Relaxed point defects in ZrSiO4 (I41/amd)

Each is one defect in a periodic cell, named by the atoms that it adds and removes. Nearby atoms may have rearranged, and its site needn't be the most stable one. Unless it was free, the lattice is the bulk crystal's, which may come from another functional.

F in place of one O atom (FO167Si42Zr42, charge +1), relaxed in r2SCAN:
252
Lattice="-13.2473 0 5.9887 -6.6237 -13.2473 0 3.3118 3.3118 14.9718" pbc="T T T"
O -4.538 -8.283 0.32
Si -3.31 -4.971 0.747
O -6.623 -10.401 1.127
F -6.623 -12.807 1.322
O -9.923 -12.812 1.823
O -3.316 -6.191 1.818
O -3.302 -3.75 1.819
Si -6.624 -4.96 2.247
Zr -3.322 -1.659 2.249
Si -6.623 -11.456 2.32
O -7.838 -8.296 2.663
O -5.41 -8.297 2.663
O -5.407 -1.654 2.673
O -1.208 -1.652 2.653
O -12.034 -11.593 3.32
O -7.856 -11.569 3.319
O -7.843 -4.966 3.318
O -5.403 -4.964 3.317
Zr -9.962 -11.59 3.748
Si -6.624 -8.282 3.746
Zr -9.934 -4.97 3.744
Zr -3.314 -4.97 3.742
Si -6.628 -1.657 3.744
O -9.937 -9.502 4.166
O -9.934 -7.063 4.165
O -3.316 -7.063 4.162
O -9.942 -2.876 4.172
O -3.306 -2.873 4.163
O -3.306 -0.436 4.165
O -13.251 -9.512 4.814
O -6.624 -9.508 4.813
O -13.249 -7.077 4.81
O -6.624 -7.062 4.813
O -6.628 -2.876 4.816
O -6.629 -0.437 4.817
O 0 -0.425 4.807
Zr -13.257 -11.6 5.246
Si -9.936 -8.282 5.24
Zr -13.247 -5.007 5.22
Zr -6.625 -4.967 5.24
Si -9.941 -1.656 5.243
Si -3.309 -1.656 5.24
Zr -6.622 -11.593 5.281
O -17.822 -11.622 5.684
O -15.363 -11.593 5.659
O -11.16 -11.593 5.666
O -8.719 -11.592 5.666
O -11.162 -4.973 5.665
O -8.72 -4.97 5.663
O -4.532 -4.964 5.659
O -2.092 -4.964 5.658
O -15.343 -8.287 6.312
O -11.157 -8.284 6.311
O -8.715 -8.283 6.311
O -4.533 -8.283 6.309
O -11.168 -1.654 6.315
O -8.724 -1.656 6.319
O -4.531 -1.655 6.309
O -2.088 -1.653 6.311
Si -16.577 -11.597 6.737
Si -9.939 -11.591 6.739
Zr -13.248 -8.301 6.737
Zr -6.626 -8.275 6.74
Si -9.939 -4.971 6.736
Si -3.312 -4.963 6.731
Zr -13.246 -1.794 6.745
Zr -6.623 -1.661 6.737
O -13.252 -10.383 7.161
O -6.619 -10.375 7.169
O -13.248 -6.214 7.156
O -6.625 -6.188 7.158
O -13.247 -3.792 7.16
O -6.627 -3.75 7.159
O -6.63 0.431 7.162
O 0.005 0.438 7.17
O -16.568 -10.375 7.807
O -9.936 -10.371 7.811
O -9.936 -6.189 7.81
O -3.312 -6.183 7.801
O -9.945 -3.749 7.807
O -3.311 -3.744 7.805
O -9.95 0.433 7.813
O -3.312 0.437 7.81
Si -13.244 -11.6 8.237
Zr -16.555 -8.281 8.233
Zr -9.937 -8.281 8.235
Zr -3.311 -8.276 8.221
Si -13.247 -5.015 8.243
Si -6.625 -4.969 8.232
Zr -9.925 -1.66 8.239
Zr -3.311 -1.651 8.234
Si 0.005 1.656 8.249
O -12.039 -1.653 8.641
O -14.468 -8.291 8.659
O -12.029 -8.289 8.658
O -7.843 -8.281 8.658
O -5.404 -8.279 8.657
O -7.842 -1.656 8.661
O -5.404 -1.656 8.656
O -1.217 -1.653 8.659
O -18.638 -11.57 9.31
O -14.464 -11.596 9.309
O -12.026 -11.595 9.308
O -14.469 -4.984 9.304
O -12.027 -4.984 9.306
O -7.845 -4.968 9.304
O -5.405 -4.968 9.303
O -1.217 1.656 9.314
O 1.226 1.657 9.32
Zr -16.532 -11.592 9.739
Zr -9.934 -11.589 9.733
Si -13.247 -8.288 9.733
Si -6.624 -8.279 9.731
Zr -9.932 -4.971 9.732
Zr -3.312 -4.954 9.718
Si -13.247 -1.653 9.734
Si -6.62 -1.655 9.733
Si 0.002 -1.653 9.733
O -3.312 -7.046 10.14
O -16.558 -9.503 10.154
O -9.934 -9.498 10.157
O -9.936 -7.06 10.156
O -9.941 -2.874 10.153
O -3.312 -2.867 10.152
O -9.941 -0.437 10.155
O -3.311 -0.43 10.155
O -13.246 -9.504 10.808
O -6.622 -9.496 10.809
O -13.247 -7.065 10.802
O -6.625 -7.06 10.804
O -13.247 -2.875 10.799
O -6.623 -2.875 10.804
O -6.622 -0.436 10.806
O 0.006 -0.434 10.809
Si -16.56 -8.281 11.226
Si -9.937 -8.278 11.229
Si -3.312 -8.267 11.198
Zr -13.246 -4.973 11.231
Zr -6.624 -4.965 11.225
Si -9.937 -1.657 11.23
Si -3.312 -1.648 11.227
Zr -6.615 1.654 11.237
Zr 0.003 1.656 11.238
O -4.532 -4.949 11.643
O -2.09 -4.949 11.643
O -17.775 -11.596 11.657
O -15.336 -11.594 11.655
O -11.154 -4.966 11.652
O -8.713 -4.968 11.653
O -4.527 1.661 11.656
O -2.086 1.663 11.657
O 2.096 1.688 11.682
O -15.34 -8.279 12.299
O -11.153 -8.278 12.305
O -8.715 -8.277 12.302
O -4.526 -8.264 12.285
O -11.158 -1.653 12.301
O -8.717 -1.656 12.301
O -4.53 -1.649 12.302
O -2.092 -1.649 12.3
Zr -13.246 -8.282 12.726
Zr -6.637 -8.282 12.719
Si -9.934 -4.966 12.725
Si -3.311 -4.932 12.708
Zr -13.246 -1.661 12.731
Zr -6.624 -1.656 12.727
Zr -0.002 -1.658 12.726
Si -9.931 1.654 12.732
Si -3.306 1.665 12.728
O -13.246 -6.187 13.146
O -6.622 -3.751 13.148
O -13.245 -3.748 13.147
O -13.249 -10.373 13.156
O -6.619 -10.368 13.158
O -6.608 -6.194 13.154
O -6.624 0.436 13.155
O 0.007 0.437 13.156
O -16.557 -10.372 13.801
O -9.929 -10.365 13.802
O -9.931 -6.186 13.798
O -3.311 -6.163 13.773
O -9.934 -3.746 13.797
O -3.31 -3.732 13.8
O -9.931 0.437 13.807
O -3.308 0.445 13.801
Zr -3.313 -8.215 14.123
Zr -9.933 -8.275 14.225
Si -13.245 -4.968 14.22
Si -6.62 -4.969 14.221
Zr -9.933 -1.655 14.223
Zr -3.312 -1.638 14.22
Si -6.625 1.655 14.229
Si 0.006 1.657 14.228
O -14.466 -8.279 14.646
O -12.024 -8.279 14.649
O -7.822 -8.277 14.641
O -12.026 -1.654 14.649
O -7.842 -1.656 14.649
O -5.402 -1.653 14.649
O -1.218 -1.655 14.646
O -5.362 -8.309 14.668
O -14.465 -4.966 15.292
O -12.026 -4.968 15.293
O -7.838 -4.969 15.296
O -5.396 -4.97 15.292
O -7.843 1.655 15.307
O -5.404 1.656 15.3
O -1.211 1.658 15.303
O 1.234 1.657 15.3
Si -13.246 -8.279 15.718
Si -6.608 -8.283 15.72
Zr -9.934 -4.966 15.716
Zr -3.311 -4.932 15.715
Si -6.623 -1.656 15.721
Zr -9.932 1.658 15.732
Zr -3.313 1.661 15.72
O -16.559 -9.494 16.135
O -9.931 -9.497 16.145
O -9.932 -7.059 16.143
O -9.934 -2.874 16.143
O -3.311 -2.871 16.148
O -3.31 -0.432 16.144
O -9.934 -0.429 16.156
O -13.249 -9.497 16.796
O -13.247 -7.061 16.793
O -6.616 -7.061 16.79
O -13.246 -2.874 16.794
O -6.618 -2.877 16.793
O -6.629 -0.437 16.798
Si -9.938 -8.278 17.215
Zr -13.246 -4.966 17.212
Zr -6.628 -4.967 17.216
Si -9.935 -1.657 17.216
Zr -6.625 1.655 17.223
O -11.157 -4.978 17.639
O -8.716 -4.976 17.639
O -4.535 1.658 17.643
O -8.717 1.688 17.67
O -15.347 -8.265 18.274
O -11.158 -8.281 18.289
O -11.153 -1.663 18.292
O -8.717 -1.664 18.292
Zr -13.237 -8.283 18.706
Si -9.937 -4.985 18.709
Si -9.934 1.686 18.747
O -13.263 -6.196 19.141
O -13.245 -3.752 19.138
O -6.627 2.878 19.145
O -9.935 0.434 19.796
O -9.934 2.887 19.864
Si -13.25 -4.972 20.209
O -12.022 -1.661 20.637

F in place of one O atom (FO167Si42Zr42, charge -1), loosely relaxed in r2SCAN:
252
Lattice="-13.2473 0 5.9887 -6.6237 -13.2473 0 3.3118 3.3118 14.9718" pbc="T T T"
O -4.539 -8.266 0.291
Si -3.302 -4.948 0.743
O -6.625 -10.398 1.046
F -6.623 -12.885 1.09
O -9.929 -12.804 1.832
O -3.273 -6.162 1.814
O -3.31 -3.729 1.815
Si -6.623 -4.97 2.231
Zr -3.309 -1.641 2.252
O -7.896 -8.046 2.632
O -5.353 -8.045 2.632
Si -6.626 -10.625 2.666
O -5.401 -1.658 2.674
O -1.216 -1.642 2.66
O -12.019 -11.582 3.325
O -7.845 -4.988 3.299
O -5.401 -4.985 3.299
O -7.844 -11.51 3.378
O -5.41 -11.512 3.376
Si -6.624 -8.513 3.646
Zr -9.935 -4.972 3.738
Zr -3.31 -4.967 3.736
Si -6.621 -1.684 3.749
Zr -9.899 -11.579 3.76
O -9.901 -9.481 4.175
O -9.984 -7.04 4.186
O -3.265 -7.038 4.185
O -9.933 -2.879 4.165
O -3.306 -2.873 4.168
O -3.303 -0.434 4.175
O -13.255 -9.508 4.82
O -6.623 -7.168 4.773
O -13.251 -7.068 4.816
O -6.625 -2.912 4.808
O -6.624 -0.457 4.818
O -0.002 -0.445 4.84
O -6.626 -9.501 5.036
Zr -13.248 -11.605 5.245
Zr -6.624 -5.084 5.203
Zr -13.242 -4.985 5.238
Si -9.934 -1.66 5.238
Si -3.31 -1.656 5.243
Zr -6.628 -11.619 5.327
Si -9.943 -8.265 5.25
O -17.78 -11.619 5.657
O -15.348 -11.586 5.677
O -11.163 -11.584 5.676
O -8.724 -11.616 5.712
O -11.156 -4.955 5.67
O -8.715 -4.985 5.656
O -4.531 -4.983 5.653
O -2.087 -4.95 5.667
O -15.341 -8.279 6.306
O -11.172 -8.292 6.316
O -8.745 -8.254 6.346
O -4.505 -8.254 6.344
O -11.157 -1.659 6.307
O -8.72 -1.654 6.314
O -4.531 -1.657 6.313
O -2.094 -1.659 6.321
Si -16.577 -11.587 6.747
Zr -13.257 -8.294 6.746
Zr -6.625 -8.29 6.743
Si -9.93 -4.965 6.735
Si -3.315 -4.968 6.73
Zr -13.247 -1.689 6.725
Zr -6.627 -1.687 6.724
Si -9.956 -11.595 6.76
O -6.625 -6.192 7.146
O -13.253 -10.383 7.164
O -6.628 -10.399 7.247
O -13.247 -6.196 7.161
O -13.248 -3.761 7.162
O -6.626 -3.755 7.157
O -6.632 0.423 7.164
O -0.004 0.405 7.208
O -16.604 -10.358 7.808
O -9.946 -10.378 7.834
O -9.945 -6.18 7.815
O -3.299 -6.183 7.809
O -9.927 -3.744 7.807
O -3.323 -3.749 7.804
O -9.945 0.44 7.818
O -3.337 0.431 7.83
Si -13.266 -11.604 8.237
Zr -16.584 -8.25 8.229
Zr -9.936 -8.278 8.238
Zr -3.312 -8.28 8.234
Si -13.246 -4.979 8.235
Si -6.625 -4.972 8.22
Zr -3.319 -1.657 8.238
Zr -9.939 -1.645 8.234
Si -0.005 1.623 8.285
O -12.031 -1.645 8.647
O -14.466 -8.284 8.662
O -12.027 -8.282 8.665
O -7.854 -8.279 8.683
O -5.393 -8.28 8.683
O -7.85 -1.661 8.658
O -5.408 -1.664 8.656
O -1.225 -1.668 8.666
O -14.484 -11.586 9.309
O -12.044 -11.599 9.312
O -14.461 -4.964 9.309
O -12.025 -4.971 9.305
O -7.843 -4.98 9.3
O -5.406 -4.982 9.296
O -1.23 1.617 9.348
O 1.221 1.617 9.347
Zr -16.604 -11.581 9.744
Si -13.25 -8.279 9.733
Si -6.624 -8.288 9.738
Zr -9.936 -4.967 9.728
Zr -3.31 -4.969 9.719
Si -6.629 -1.657 9.726
Si -0.003 -1.664 9.734
Si -13.247 -1.633 9.725
Zr -3.327 1.656 9.747
O -16.597 -9.481 10.163
O -9.937 -9.5 10.171
O -9.937 -7.057 10.164
O -3.305 -7.058 10.156
O -9.944 -2.875 10.155
O -3.316 -2.877 10.153
O -9.947 -0.435 10.16
O -3.32 -0.437 10.16
O -13.243 -9.497 10.809
O -6.624 -9.509 10.812
O -13.244 -7.058 10.805
O -6.623 -7.066 10.812
O -13.245 -2.871 10.788
O -6.626 -2.878 10.797
O -6.629 -0.439 10.802
O -0.002 -0.449 10.814
Zr -13.264 -11.588 11.224
Si -16.555 -8.264 11.236
Si -9.933 -8.276 11.237
Si -3.308 -8.277 11.231
Zr -13.247 -4.965 11.223
Zr -6.626 -4.973 11.218
Si -9.942 -1.656 11.228
Si -3.315 -1.658 11.227
Zr -0.005 1.647 11.25
O -8.717 -4.967 11.649
O -4.533 -4.957 11.634
O -2.09 -4.956 11.636
O -17.78 -11.618 11.698
O -15.342 -11.581 11.663
O -11.156 -4.965 11.653
O 2.094 1.645 11.665
O -4.541 1.66 11.659
O -2.1 1.659 11.668
O -15.326 -8.291 12.302
O -11.152 -8.274 12.309
O -8.712 -8.278 12.31
O -4.532 -8.276 12.297
O -11.156 -1.66 12.308
O -8.719 -1.656 12.297
O -4.536 -1.655 12.297
O -2.094 -1.655 12.298
Zr -13.245 -8.28 12.728
Zr -6.618 -8.281 12.734
Si -9.935 -4.967 12.724
Si -3.312 -4.962 12.705
Zr -13.249 -1.672 12.726
Zr -6.629 -1.653 12.72
Zr 0.002 -1.659 12.724
Si -9.926 1.651 12.747
Si -3.322 1.666 12.733
O -13.243 -6.189 13.149
O -6.627 -6.186 13.142
O -13.241 -3.752 13.146
O -6.635 -3.744 13.135
O -6.628 0.439 13.148
O -13.246 -10.37 13.153
O -6.629 -10.374 13.155
O -0.005 0.436 13.157
O -16.557 -10.378 13.82
O -9.94 -10.362 13.805
O -9.932 -6.186 13.798
O -3.312 -6.183 13.762
O -9.933 -3.748 13.797
O -3.313 -3.735 13.772
O -9.918 0.43 13.817
O -3.318 0.446 13.803
Zr -9.928 -8.274 14.232
Zr -3.309 -8.273 14.231
Si -13.241 -4.971 14.22
Si -6.63 -4.963 14.21
Zr -9.938 -1.66 14.226
Zr -3.314 -1.636 14.215
Si -6.622 1.657 14.223
Si -0.003 1.657 14.229
O -5.401 -8.306 14.642
O -7.848 -1.644 14.637
O -5.412 -1.646 14.64
O -1.212 -1.645 14.642
O -14.462 -8.28 14.65
O -12.022 -8.279 14.652
O -7.833 -8.267 14.664
O -12.028 -1.666 14.655
O -14.463 -4.966 15.288
O -12.022 -4.969 15.293
O -7.845 -4.963 15.285
O -5.399 -4.951 15.261
O -7.839 1.658 15.299
O -5.401 1.66 15.294
O -1.222 1.667 15.3
O 1.222 1.657 15.293
Si -13.243 -8.281 15.721
Si -6.603 -8.272 15.733
Zr -9.925 -4.971 15.727
Zr -3.313 -4.911 15.685
Si -6.632 -1.641 15.713
Zr -9.93 1.651 15.733
Zr -3.312 1.663 15.729
O -9.937 -7.06 16.149
O -9.932 -2.879 16.145
O -3.312 -2.828 16.078
O -16.555 -9.503 16.155
O -9.929 -9.495 16.152
O -9.932 -0.442 16.151
O -3.311 -0.418 16.151
O -13.243 -9.5 16.795
O -13.243 -7.061 16.792
O -6.581 -7.043 16.792
O -13.248 -2.883 16.793
O -6.663 -2.854 16.785
O -6.622 -0.423 16.786
Si -9.926 -8.277 17.228
Zr -13.242 -4.971 17.212
Zr -6.6 -4.938 17.213
Si -9.933 -1.662 17.22
Zr -6.616 1.657 17.216
O -11.155 -4.973 17.643
O -8.719 -4.974 17.644
O -8.712 1.645 17.644
O -4.528 1.652 17.642
O -15.332 -8.276 18.287
O -11.152 -8.287 18.296
O -11.155 -1.665 18.288
O -8.719 -1.654 18.297
Zr -13.246 -8.283 18.721
Si -9.934 -4.978 18.717
Si -9.93 1.649 18.718
O -13.245 -6.189 19.131
O -13.238 -3.748 19.129
O -6.62 2.87 19.136
O -9.933 0.425 19.789
O -9.93 2.868 19.782
Si -13.242 -4.968 20.202
O -12.022 -1.641 20.627

F in place of one O atom (FO63Si16Zr16, charge +1), loosely relaxed in HSE06:
96
Lattice="6.6237 -6.6237 5.9887 6.6237 6.6237 5.9887 -6.6237 -6.6237 5.9887" pbc="T T T"
O -1.206 -1.656 2.65
O 1.206 -1.655 2.65
Si 0 -1.65 3.746
Zr 3.332 1.66 3.749
O 3.318 -2.874 4.167
O 3.304 -0.439 4.164
O 0 -2.866 4.819
O 0 -0.426 4.811
Zr -0.002 -4.958 5.247
Si 3.31 -1.655 5.244
O -4.57 -4.992 5.681
O -2.114 -4.959 5.657
O 2.113 -4.959 5.657
O 4.57 -4.993 5.68
O 2.099 1.66 5.664
O 4.538 1.656 5.664
O 2.093 -1.654 6.324
O 4.534 -1.656 6.313
Si -3.328 -4.966 6.738
Si 3.327 -4.967 6.736
Zr 0 -1.647 6.748
Zr 6.625 -1.634 6.73
Si 3.316 1.658 6.739
Zr 6.624 4.83 6.744
O 0 -6.169 7.148
O 6.624 -3.783 7.115
O 0 -3.737 7.162
O 6.624 0.426 7.161
O 6.624 2.836 7.156
F 6.623 -6.175 7.313
O -3.326 -6.181 7.817
O 3.325 -6.181 7.817
O -3.319 -3.749 7.814
O 3.318 -3.749 7.813
O 3.317 0.443 7.818
O 3.324 2.876 7.815
Zr -3.305 -8.277 8.235
Zr 3.305 -8.277 8.236
Si 0 -4.958 8.23
Zr 3.308 -1.653 8.238
Si 6.624 1.625 8.248
Si 6.624 -4.83 8.313
O -1.218 -8.259 8.644
O 1.217 -8.259 8.644
O 5.411 -1.669 8.648
O 7.836 -1.669 8.649
O -1.215 -1.622 8.679
O 1.214 -1.622 8.679
O -1.215 -4.966 9.308
O 1.215 -4.966 9.307
O 5.395 -4.939 9.317
O 7.852 -4.939 9.317
O 5.406 1.651 9.314
O 7.841 1.651 9.315
Si 0 -8.253 9.711
Zr 3.291 -4.964 9.74
Si 6.623 -1.651 9.732
Zr 3.322 1.655 9.729
Zr 9.927 1.655 9.728
Si -0.001 -1.62 9.76
O 3.306 -9.498 10.156
O 3.32 -7.062 10.153
O 3.298 -2.87 10.155
O 9.95 -2.87 10.156
O 3.311 -0.434 10.156
O 9.936 -0.434 10.156
O 0 -9.476 10.781
O -0.001 -7.054 10.803
O -0.001 -2.869 10.813
O 6.624 -2.874 10.801
O 6.623 -0.432 10.804
O -0.001 -0.423 10.88
Zr 0 -11.522 11.122
Si 3.313 -8.278 11.232
Zr 0.001 -4.985 11.209
Si 3.304 -1.652 11.231
Si 9.943 -1.652 11.231
Zr 6.623 -4.964 11.262
O 2.086 -4.968 11.653
O 4.525 -4.964 11.653
O 2.089 -8.279 12.301
O 4.53 -8.277 12.312
O 4.521 -1.654 12.306
O 8.726 -1.654 12.306
O 2.079 -1.65 12.307
O 11.168 -1.649 12.308
Si 3.307 -4.966 12.728
Zr 6.623 -1.641 12.713
O 6.624 -6.174 13.141
O 6.624 -3.736 13.138
O 3.306 -6.181 13.807
O 3.299 -3.748 13.804
Zr 3.314 -8.277 14.226
Si 6.624 -4.954 14.202
O 5.411 -4.951 15.285
O 7.836 -4.951 15.285

F in place of one O atom (FO63Si16Zr16, charge -1), loosely relaxed in HSE06:
96
Lattice="6.6237 -6.6237 5.9887 6.6237 6.6237 5.9887 -6.6237 -6.6237 5.9887" pbc="T T T"
O -1.212 -1.657 2.654
O 1.212 -1.657 2.654
Si 0 -1.671 3.739
Zr 3.273 1.661 3.748
O 3.303 -2.877 4.16
O 3.291 -0.437 4.158
O 0 -2.91 4.794
O -0.001 -0.47 4.836
Zr 0 -5.086 5.206
Si 3.302 -1.657 5.228
O -4.531 -4.982 5.664
O -2.099 -4.98 5.664
O 2.099 -4.98 5.664
O 4.531 -4.981 5.664
O 2.096 1.641 5.692
O 4.528 1.667 5.657
O 2.095 -1.66 6.31
O 4.533 -1.647 6.28
Si -3.322 -4.967 6.742
Si 3.322 -4.967 6.742
Zr 0 -1.708 6.728
Zr 6.623 -1.61 6.701
Si 3.322 1.664 6.745
Zr 6.624 4.92 6.72
O 6.624 -3.781 7.039
F 6.625 -6.28 7.062
O 0 -6.195 7.139
O 0 -3.772 7.141
O 6.623 0.468 7.096
O 6.624 2.865 7.164
O -3.326 -6.179 7.821
O 3.327 -6.178 7.821
O -3.341 -3.742 7.808
O 3.339 -3.741 7.807
O 3.299 0.452 7.818
O 3.326 2.88 7.818
Zr -3.317 -8.273 8.231
Zr 3.316 -8.273 8.23
Si 0 -4.978 8.22
Zr 3.334 -1.633 8.225
Si 6.624 1.633 8.225
O 5.352 -1.449 8.615
O 7.894 -1.446 8.614
O -1.229 -8.275 8.657
O 1.229 -8.274 8.658
Si 6.624 -4.006 8.66
O -1.221 -1.686 8.651
O 1.22 -1.685 8.651
O -1.221 -4.973 9.294
O 1.221 -4.973 9.295
O 5.405 1.624 9.298
O 7.842 1.624 9.297
O 5.406 -4.888 9.371
O 7.841 -4.89 9.371
Si 6.624 -1.908 9.632
Si 0 -8.288 9.712
Zr 3.35 -4.962 9.736
Si 0 -1.67 9.717
Zr 3.31 1.65 9.739
Zr 9.938 1.65 9.739
O 3.32 -9.501 10.149
O 3.333 -7.06 10.147
O 3.346 -2.862 10.153
O 9.899 -2.862 10.153
O 3.275 -0.427 10.164
O 9.972 -0.427 10.164
O 0 -9.503 10.778
O 0 -7.066 10.788
O 0 -2.888 10.8
O 6.624 -0.555 10.761
O 0 -0.458 10.793
O 6.622 -2.885 11.026
Zr 0 -11.598 11.246
Si 3.322 -8.28 11.217
Zr -0.001 -4.971 11.2
Si 3.308 -1.648 11.229
Si 9.939 -1.648 11.229
Zr 6.623 -5.015 11.314
O 2.095 -4.957 11.645
O 4.527 -4.982 11.681
O 2.091 -8.27 12.269
O 4.529 -8.284 12.299
O 2.081 -1.672 12.295
O 11.166 -1.673 12.295
O 4.5 -1.633 12.327
O 8.747 -1.633 12.328
Si 3.301 -4.96 12.734
Zr 6.624 -1.669 12.713
O 6.623 -6.224 13.183
O 6.624 -3.784 13.219
O 3.324 -6.172 13.806
O 3.298 -3.744 13.807
Zr 3.289 -8.257 14.214
Si 6.624 -5.006 14.262
O 5.401 -4.996 15.325
O 7.846 -4.996 15.326

F in place of one O atom (FO63Si16Zr16, atomic moments summing to 0.8 μB), loosely relaxed in HSE06:
96
Lattice="6.6237 -6.6237 5.9887 6.6237 6.6237 5.9887 -6.6237 -6.6237 5.9887" pbc="T T T"
O 1.229 -1.65 2.705
O -1.231 -1.65 2.705
Zr 3.337 1.657 3.748
Si -0.001 -1.65 3.758
O 3.322 -2.883 4.171
O 3.307 -0.434 4.167
O -0.001 -2.869 4.835
O -0.001 -0.421 4.827
Zr -0.002 -4.961 5.245
Si 3.31 -1.657 5.236
O -4.569 -4.994 5.679
O -2.114 -4.963 5.658
O 2.111 -4.963 5.658
O 4.567 -4.994 5.678
O 4.525 1.649 5.656
O 2.093 1.659 5.668
O 2.094 -1.653 6.317
O 4.53 -1.658 6.309
Si -3.328 -4.968 6.736
Si 3.326 -4.968 6.735
Zr -0.001 -1.65 6.745
Zr 6.624 -1.631 6.725
Si 3.314 1.656 6.738
Zr 6.622 4.88 6.744
O -0.001 -6.161 7.149
O 6.623 -3.762 7.117
O 6.623 2.779 7.141
O -0.001 -3.735 7.166
O 6.623 0.387 7.179
F 6.621 -6.129 7.318
O -3.319 -6.174 7.821
O 3.316 -6.174 7.821
O -3.32 -3.746 7.805
O 3.317 -3.746 7.804
O 3.318 0.438 7.812
O 3.308 2.865 7.821
Zr -3.325 -8.28 8.215
Zr 3.322 -8.28 8.216
Si -0.001 -4.953 8.235
Zr 3.311 -1.656 8.234
Si 6.623 1.612 8.242
Si 6.622 -4.809 8.317
O -1.222 -8.254 8.648
O 1.219 -8.254 8.648
O 5.409 -1.675 8.649
O 7.837 -1.675 8.65
O -1.218 -1.619 8.661
O 1.215 -1.619 8.661
O -1.219 -4.961 9.307
O 1.217 -4.962 9.307
O 5.393 -4.926 9.319
O 7.852 -4.926 9.319
O 5.409 1.641 9.322
O 7.837 1.641 9.322
Si -0.001 -8.243 9.713
Zr 3.285 -4.967 9.736
Si 6.623 -1.652 9.73
Si -0.001 -1.617 9.745
Zr 3.328 1.654 9.726
Zr 9.918 1.653 9.727
O 3.319 -2.871 10.143
O 9.927 -2.87 10.143
O 3.326 -0.438 10.146
O 9.919 -0.439 10.146
O 3.3 -9.507 10.16
O 3.314 -7.057 10.156
O -0.001 -9.475 10.776
O -0.001 -7.044 10.806
O -0.001 -2.875 10.766
O 6.623 -2.877 10.796
O -0.001 -0.388 10.82
O 6.622 -0.429 10.796
Zr -0.001 -11.533 11.126
Si 3.312 -8.28 11.224
Zr -0.001 -4.948 11.241
Si 3.338 -1.657 11.229
Si 9.908 -1.656 11.229
Zr 6.623 -4.958 11.26
O 2.096 -4.974 11.645
O 4.529 -4.965 11.656
O 2.092 -8.281 12.298
O 4.528 -8.277 12.305
O 2.162 -1.662 12.323
O 4.57 -1.653 12.286
O 8.675 -1.652 12.286
O 11.083 -1.66 12.323
Si 3.308 -4.968 12.726
Zr 6.623 -1.635 12.723
O 6.623 -6.172 13.146
O 6.623 -3.738 13.138
O 3.304 -6.185 13.801
O 3.313 -3.759 13.81
Zr 3.31 -8.28 14.223
Si 6.623 -4.95 14.205
O 5.407 -4.943 15.283
O 7.839 -4.943 15.283
